Relaxed structures: In0.875Ga0.125As/In0.75Ga0.25As on In0.75Al0.25As(001)

Each layer is strained to the substrate's lattice, and an alloy is one quasirandom cell.

A superlattice of the two layers (As48Ga8In40), relaxed in r2SCAN:
96
Lattice="8.4584 0 0 0 8.4584 0 0 0 36.1917" pbc="T T T"
In 0.011 8.456 0.732
In 0.01 4.228 0.791
Ga 4.217 4.228 0.799
In 4.217 8.456 0.783
As 2.209 4.216 2.248
As 6.247 4.227 2.215
As 2.1 0.012 2.312
As 6.358 -0.001 2.278
In 6.33 2.128 3.799
In 2.127 6.328 3.806
In 6.33 6.327 3.789
In 2.129 2.13 3.858
As 4.235 6.346 5.347
As 8.452 6.334 5.326
As 4.257 2.111 5.394
As 8.431 2.122 5.371
In 8.43 4.25 6.901
In 4.258 4.251 6.906
In 4.255 8.435 6.911
In 8.43 8.435 6.908
As 2.123 0 8.416
As 2.113 4.229 8.394
As 6.346 4.328 8.494
As 6.332 8.355 8.515
In 2.137 2.128 9.941
In 6.33 2.124 9.941
In 2.133 6.332 9.94
Ga 6.332 6.328 9.945
As 8.362 6.357 11.349
As 0.003 2.096 11.442
As 4.329 6.257 11.419
As 4.235 2.207 11.512
Ga 4.259 4.253 12.891
In 8.442 4.252 12.903
In 4.254 8.438 12.921
In 8.435 8.431 12.963
As 2.222 4.259 14.302
As 6.246 4.233 14.355
As 6.323 -0.001 14.51
As 2.136 8.44 14.455
In 2.157 2.17 15.909
In 6.305 2.167 15.974
In 2.158 6.297 15.954
In 6.304 6.294 15.975
As 0.021 2.144 17.438
As 0.009 6.318 17.448
As 4.211 2.227 17.552
As 4.223 6.234 17.564
In 0.013 0.002 18.964
In 4.22 0.003 18.968
In 0.012 4.23 19.02
Ga 4.22 4.231 18.993
As 6.228 4.23 20.424
As 6.336 0.001 20.486
As 2.234 4.243 20.456
As 2.127 8.446 20.519
In 2.181 2.13 22.011
In 6.28 2.13 21.998
In 6.283 6.33 22.005
In 2.184 6.329 22.064
As 8.455 2.125 23.44
As 8.438 6.337 23.485
As 4.236 2.113 23.65
As 4.264 6.347 23.694
Ga 4.249 0.024 25.02
In 8.431 0.023 24.995
Ga 4.251 4.208 25.01
In 8.432 4.21 24.992
As 2.216 0.001 26.397
As 2.208 4.228 26.374
As 6.233 0.099 26.49
As 6.246 4.135 26.468
In 2.163 2.127 27.925
Ga 6.279 2.132 27.92
In 2.176 6.331 27.924
In 6.288 6.334 27.925
As 8.351 2.102 29.284
As 4.324 2.202 29.441
As 0.002 6.362 29.379
As 4.233 6.252 29.537
In 4.251 0.022 30.929
In 8.431 0.028 30.913
Ga 4.255 4.204 30.901
In 8.437 4.206 30.855
As 2.207 4.199 32.283
As 6.255 4.225 32.338
As 2.119 0.018 32.434
As 6.334 0 32.491
In 2.156 2.16 33.935
In 2.156 6.289 33.889
In 6.303 2.163 33.958
In 6.304 6.291 33.956
As 0.007 2.141 35.421
As 0.02 6.313 35.41
As 4.208 6.235 35.541
As 4.221 2.22 35.553
